Relaxed structures from a DFT study of amorphous Ir65C35; melt-quenched

They can include metastable forms, forms that only their symmetry keeps from distorting, and reference structures, such as a clean host or a free molecule. Many lattices were held, and may come from another functional. Learned potentials proposed many of the starting structures, and made any amorphous part.

A cell of the glass (49 C and 91 Ir atoms), relaxed in PBEsol with its volume free:
140
Lattice="12.1668 0 0 0 12.1668 0 0 0 12.1668" pbc="T T T"
Ir 10.035 5.375 0.098
Ir 6.603 8.612 0.053
Ir 7.296 4.137 0.232
C 5.319 4.413 0.187
Ir 1.957 3.364 0.333
Ir 5.192 12.032 0.435
Ir 9.368 8.06 0.53
C 6.661 10.657 0.493
C 8.126 2.344 0.576
Ir 8.439 11.504 1.047
C 1.714 11.621 1.041
Ir 1.04 8.002 1.142
Ir 10.915 0.408 1.282
Ir 0.245 5.488 1.268
C 2.974 8.022 1.313
C 9.423 9.854 1.31
Ir 11.605 3.127 1.432
Ir 2.859 6.011 1.535
Ir 5.436 5.787 1.563
C 9.73 6.498 1.702
Ir 11.404 9.817 1.738
Ir 6.615 1.898 1.84
C 6.491 8.011 1.96
C 2.429 2.609 2.062
Ir 4.033 1.468 2.194
Ir 9.245 2.597 2.308
Ir 8.292 5.312 2.27
Ir 3.839 10.878 2.316
C 1.905 11.558 2.433
C 12.019 1.546 2.509
Ir 4.467 8.371 2.498
Ir 6.609 9.982 2.455
C 6.975 6.857 2.659
C 1.495 5.287 2.763
C 0.233 8.426 2.895
C 4.89 4.596 2.997
Ir 10.779 7.234 3.224
Ir 1.624 1.236 3.32
Ir 9.245 9.94 3.31
Ir 3.041 3.972 3.357
Ir 8.102 0.299 3.475
C 9.025 4.12 3.71
C 6.971 1.882 3.781
Ir 10.727 0.813 3.872
Ir 0.707 10.82 3.945
C 10.832 10.975 3.949
C 6.809 6.902 4.099
C 4.378 11.326 4.07
Ir 5.499 3.082 4.171
Ir 10.959 3.822 4.226
C 11.405 5.73 4.342
Ir 4.784 6.078 4.351
C 9.604 8.365 4.468
Ir 1.274 5.476 4.67
Ir 6.244 11.207 4.726
Ir 4.046 0.937 4.847
Ir 7.396 5.011 4.765
Ir 0.674 8.261 4.785
Ir 3.303 8.234 4.878
Ir 5.911 8.594 4.917
Ir 8.483 2.566 4.981
C 2.183 1.342 5.228
C 2.983 6.325 5.287
C 1.951 9.817 5.276
Ir 8.239 7.429 5.546
Ir 1.356 3.097 5.691
Ir 3.828 10.568 5.868
Ir 10.404 11.268 5.874
C 11.573 3.183 6.029
Ir 0.644 0.435 6.07
Ir 8.02 0.269 6.245
Ir 11.639 6.461 6.225
C 8.639 5.464 6.27
Ir 10.473 8.702 6.278
Ir 10.421 1.613 6.501
Ir 5.363 4.912 6.528
Ir 3.824 2.969 6.617
C 7.118 8.733 6.565
C 6.414 11.412 6.748
Ir 6.516 2.609 6.762
Ir 0.507 10.01 6.8
Ir 10.107 4.254 6.882
Ir 2.713 5.351 7.048
Ir 4.611 8.393 7.247
C 9.447 10.113 7.24
Ir 4.975 0.414 7.365
C 3.213 11.643 7.416
C 1.951 0.123 7.534
C 0.751 5.919 7.615
Ir 9.623 6.789 7.803
Ir 7.539 10.237 7.881
Ir 7.592 4.945 7.955
C 3.369 7.044 7.956
C 5.861 5.955 8.051
Ir 1.493 7.697 8.058
C 10.162 0.718 8.224
Ir 1.765 1.975 8.162
Ir 0.295 4.209 8.306
Ir 7.065 7.624 8.267
C 7.242 2.025 8.459
C 3.684 2.604 8.522
C 1.346 9.94 8.568
Ir 10.66 11.019 8.605
Ir 3.359 10.153 8.737
Ir 8.327 0.478 8.948
Ir 10.685 2.317 9.229
Ir 5.443 2.16 9.339
C 0.339 1.591 9.439
Ir 4.71 6.847 9.403
Ir 1.152 11.827 9.414
Ir 10.041 4.931 9.551
C 10.429 6.957 9.571
Ir 5.623 9.238 9.746
Ir 2.615 3.824 9.81
Ir 7.975 3.213 9.855
Ir 9.162 8.521 9.895
Ir 5.305 11.786 9.897
C 1.199 7.269 9.972
C 9.586 10.41 10.227
C 3.588 5.529 10.334
Ir 5.39 4.598 10.389
Ir 7.766 5.863 10.497
Ir 1.578 9.191 10.484
Ir 7.6 10.696 10.66
C 3.577 9.874 10.869
Ir 12.111 4.27 10.967
Ir 11.62 7.435 11.058
Ir 10.05 12.118 11.074
C 3.042 2.362 11.197
Ir 1.92 5.994 11.248
C 8.033 7.604 11.318
C 3.917 11.236 11.266
Ir 7.275 1.11 11.415
Ir 0.004 1.625 11.351
Ir 2.529 0.495 11.68
Ir 9.787 2.771 11.707
Ir 4.009 8.191 11.803
Ir 0.341 11.18 11.929
Ir 4.859 2.529 11.951
C 0.065 9.178 11.995

A cell of the glass (49 C and 91 Ir atoms), relaxed in PBEsol with its volume free:
140
Lattice="12.1924 0 0 0 12.1924 0 0 0 12.1924" pbc="T T T"
Ir 6.522 4.214 0.142
C 10.858 6.511 0.164
Ir 9.268 7.659 0.245
Ir 11.505 9.665 0.217
Ir 5.949 10.065 0.208
Ir 6.947 0.309 0.254
Ir 0.675 3.363 0.337
C 8.89 11.708 0.269
Ir 1.649 11.06 0.408
Ir 6.719 6.731 0.668
Ir 4.24 12.041 0.683
Ir 3.277 3.545 0.812
Ir 10.608 0.401 0.898
Ir 10.363 3.141 1.24
Ir 4.516 8.119 1.345
C 9.899 9.277 1.318
Ir 8.237 10.328 1.482
Ir 7.947 2.603 1.565
Ir 8.809 5.344 1.603
Ir 11.579 5.355 1.617
C 2.497 7.681 1.598
Ir 2.112 5.734 1.752
Ir 0.979 8.813 2.042
Ir 5.376 1.971 2.131
C 5.539 9.693 2.127
C 7.135 0.966 2.205
Ir 4.927 5.059 2.309
C 2.065 10.451 2.284
Ir 2.647 1.709 2.507
Ir 0.048 2.001 2.536
C 11.673 0.077 2.594
C 4.093 0.339 2.641
C 3.116 4.277 2.754
Ir 10.611 10.589 2.847
Ir 9.288 8.038 2.883
Ir 3.931 10.477 3.006
C 0.738 5.474 3.134
C 4.765 6.907 3.058
Ir 6.707 7.016 3.256
Ir 1.236 11.889 3.305
C 5.603 3.489 3.447
Ir 8.153 12.006 3.416
Ir 9.789 1.797 3.52
Ir 3.158 7.844 3.645
C 2.465 3.389 3.698
Ir 7.556 4.216 3.68
Ir 11.936 7.089 3.702
Ir 10.345 4.691 3.825
Ir 6.559 9.815 3.798
C 10.025 6.621 3.969
C 7.808 8.335 4.281
Ir 4.833 0.492 4.428
C 9.028 3.263 4.537
Ir 0.447 9.505 4.49
C 6.533 11.802 4.472
Ir 0.774 4.074 4.59
C 7.088 5.79 4.747
C 5.571 3.486 4.835
C 10.856 10.247 4.877
Ir 11.909 1.686 5.162
Ir 2.382 1.97 5.229
Ir 9.005 9.494 5.283
Ir 10.059 12.018 5.351
Ir 4.081 9.559 5.519
Ir 1.558 6.846 5.632
C 3.38 7.629 5.607
Ir 10.352 6.825 5.905
Ir 1.104 11.717 5.891
Ir 7.714 7.167 6.022
Ir 10.019 3.565 6.238
Ir 6.145 4.803 6.166
Ir 7.112 11.108 6.24
Ir 5.168 2.258 6.344
C 1.397 4.999 6.255
C 2.795 10.892 6.402
C 3.294 2.873 6.717
Ir 11.132 9.233 6.754
Ir 1.675 9.273 6.843
C 5.523 10.182 6.837
Ir 4.485 11.878 6.913
C 11.38 2.366 7.049
C 10.558 5.284 7.108
Ir 4.485 7.063 7.147
C 9.523 0.186 7.246
Ir 0.974 1.587 7.473
C 4.726 5.16 7.53
C 6.443 7.451 7.492
Ir 0.076 4.227 7.647
Ir 2.831 4.648 7.557
Ir 7.901 3.581 7.678
C 8.351 11.675 7.764
C 6.482 2.329 7.942
Ir 0.036 7.011 7.882
Ir 11.396 11.787 7.883
Ir 8.661 9.563 7.966
Ir 9.996 1.897 8.445
Ir 5.924 9.096 8.405
C 10.551 10.094 8.432
Ir 3.322 1.976 8.549
Ir 9.621 6.429 8.496
Ir 2.242 11.482 8.455
Ir 7.111 5.981 8.607
C 0.963 8.626 8.556
Ir 5.443 3.872 8.846
C 4.081 0.133 8.855
Ir 2.785 7.896 9.005
C 7.784 12.103 9.036
Ir 6.007 0.91 9.213
C 9.063 3.514 9.269
C 4.181 9.2 9.395
C 11.059 7.388 9.473
C 10.768 0.374 9.717
C 12.134 4.353 9.712
C 9.608 4.792 9.679
Ir 1.528 5.536 9.701
Ir 1.001 2.7 9.795
Ir 10.294 9.076 10.087
Ir 7.853 8.042 10.162
Ir 0.895 9.69 10.168
Ir 7.266 10.571 10.167
Ir 0.462 0.07 10.288
Ir 4.345 10.947 10.264
Ir 3.28 3.753 10.447
Ir 9.05 0.282 10.643
C 2.809 6.66 10.71
C 5.22 4.236 10.833
C 6.877 1.71 10.866
Ir 4.944 8.103 10.863
Ir 11.005 2.079 11.083
Ir 8.43 2.876 11.116
Ir 8.362 5.548 11.078
Ir 12.13 7.24 11.105
Ir 10.924 4.722 11.242
C 2.971 11.807 11.352
Ir 5.058 2.103 11.601
Ir 2.387 1.485 11.688
C 6.748 8.356 11.744
Ir 4.224 5.79 11.809
Ir 2.35 8.197 11.869
C 11.949 11.557 12.037

A cell of the glass (49 C and 91 Ir atoms), relaxed in PBEsol with its volume free:
140
Lattice="12.1278 0 0 0 12.1278 0 0 0 12.1278" pbc="T T T"
Ir 8.398 10.706 0.045
Ir 9.883 3.725 0.146
Ir 2.042 3.081 0.302
C 8.072 4.8 0.383
Ir 1.737 10.105 0.527
Ir 4.619 2.284 0.61
Ir 6.464 0.318 0.761
Ir 1.076 7.496 0.781
Ir 7.234 3.018 0.9
C 0.769 11.844 0.898
Ir 2.625 0.508 0.972
Ir 9.786 6.245 0.976
C 8.517 7.736 1.003
Ir 3.881 7.833 0.987
Ir 10.973 11.176 1.114
Ir 0.162 5.041 1.183
Ir 6.616 7.512 1.188
Ir 3.48 5.003 1.516
Ir 10.48 1.626 1.644
Ir 4.165 10.608 1.581
C 0.472 9.069 1.795
Ir 6.69 10.007 1.948
Ir 9.283 9.181 2.16
Ir 7.601 5.283 2.304
C 1.752 5.494 2.327
C 11.324 9.503 2.255
C 11.046 5.948 2.478
Ir 8.723 11.896 2.453
Ir 0.469 2.964 2.59
Ir 3.034 2.614 2.74
C 6.779 11.936 2.72
Ir 0.519 0.401 2.817
Ir 5.122 0.995 2.883
Ir 10.129 4.193 2.862
Ir 5.478 3.681 2.972
Ir 5.148 6.385 3.046
C 9.019 1.566 3.163
Ir 2.033 7.228 3.273
C 3.078 10.072 3.264
C 11.162 6.736 3.646
Ir 4.681 8.968 3.552
Ir 1.168 9.872 3.577
Ir 2.964 12.009 3.721
Ir 7.87 2.954 3.88
C 7.974 6.479 3.893
Ir 7.259 8.305 3.974
Ir 1.942 4.643 4.145
Ir 10.89 8.624 4.112
C 5.996 2.132 4.239
C 3.795 7.307 4.173
C 11.532 0.033 4.336
Ir 10.764 1.776 4.293
C 4.879 4.975 4.43
Ir 6.047 11.054 4.423
Ir 8.867 10.339 4.516
Ir 1.554 2.034 4.781
C 10.299 4.292 4.836
Ir 6.77 5.224 5.025
Ir 9.62 6.213 4.963
Ir 0.32 6.63 5.191
C 3.7 4.832 5.305
Ir 4.121 1.939 5.373
Ir 11.31 10.757 5.482
Ir 12.055 3.942 5.671
C 7.53 11.456 5.71
Ir 2.944 6.708 5.806
Ir 6.651 1.189 5.937
C 7.541 8.291 6.041
Ir 9.273 0.363 6.067
Ir 9.377 3.063 6.085
Ir 1.195 9.108 6.086
Ir 4.026 11.387 6.095
Ir 5.657 9.04 6.155
C 3.845 3.735 6.295
C 8.559 7.322 6.393
C 1.386 1.342 6.62
C 6.975 4.158 6.74
C 4.682 7.37 6.736
C 7.476 2.819 6.776
Ir 10.259 8.425 6.773
C 4.892 0.868 6.905
C -0.001 7.673 6.906
C 2.648 10.262 6.984
Ir 1.141 11.607 7.03
Ir 7.95 10.03 7.055
Ir 8.423 5.517 7.345
Ir 11.695 1.827 7.373
Ir 2.351 2.872 7.398
Ir 11.154 5.877 7.484
C 11.738 3.941 7.637
Ir 5.232 4.594 7.565
Ir 3.465 8.631 7.742
C 10.051 0.673 7.837
C 5.078 6.55 7.826
Ir 10.857 11.003 8.1
Ir 8.15 1.656 8.296
Ir 1.381 7.145 8.291
C 9.562 9.534 8.303
Ir 10.041 3.596 8.696
Ir 5.044 1.024 8.821
Ir 5.741 9.886 8.77
Ir 3.244 11.192 8.839
C 3.605 2.544 8.92
C 8.545 6.417 9.15
C 4.483 3.642 9.207
Ir 6.534 6.507 9.249
Ir 0.733 4.071 9.276
Ir 10.058 7.652 9.335
C 1.971 5.566 9.364
Ir 3.782 6.394 9.37
C 12.068 7.337 9.627
Ir 0.758 11.805 9.581
Ir 10.523 1.132 9.725
Ir 6.441 3.245 9.692
C 6.647 8.421 9.749
Ir 8.245 9.651 9.781
C 7.527 1.638 10.163
Ir 2.758 1.358 10.305
Ir 2.731 8.839 10.338
C 4.272 10.13 10.268
Ir 6.9 11.901 10.272
C 10.334 4.444 10.413
Ir 8.379 4.971 10.505
C 1.247 2.702 10.645
C 1.306 10.265 10.627
Ir 10.531 10.819 10.715
C 5.265 6.313 10.824
Ir 11.447 5.949 10.95
Ir 12.116 8.805 10.892
Ir 4.459 4.478 11.11
Ir 4.492 11.808 11.345
Ir 1.949 5.472 11.397
Ir 5.837 9.338 11.485
Ir 0.232 1.196 11.648
C 5.965 3.232 11.606
C 2.633 7.331 11.648
Ir 8.678 1.16 11.723
C 10.517 1.924 11.674
Ir 9.622 8.484 11.698
C 5.351 7.327 11.848
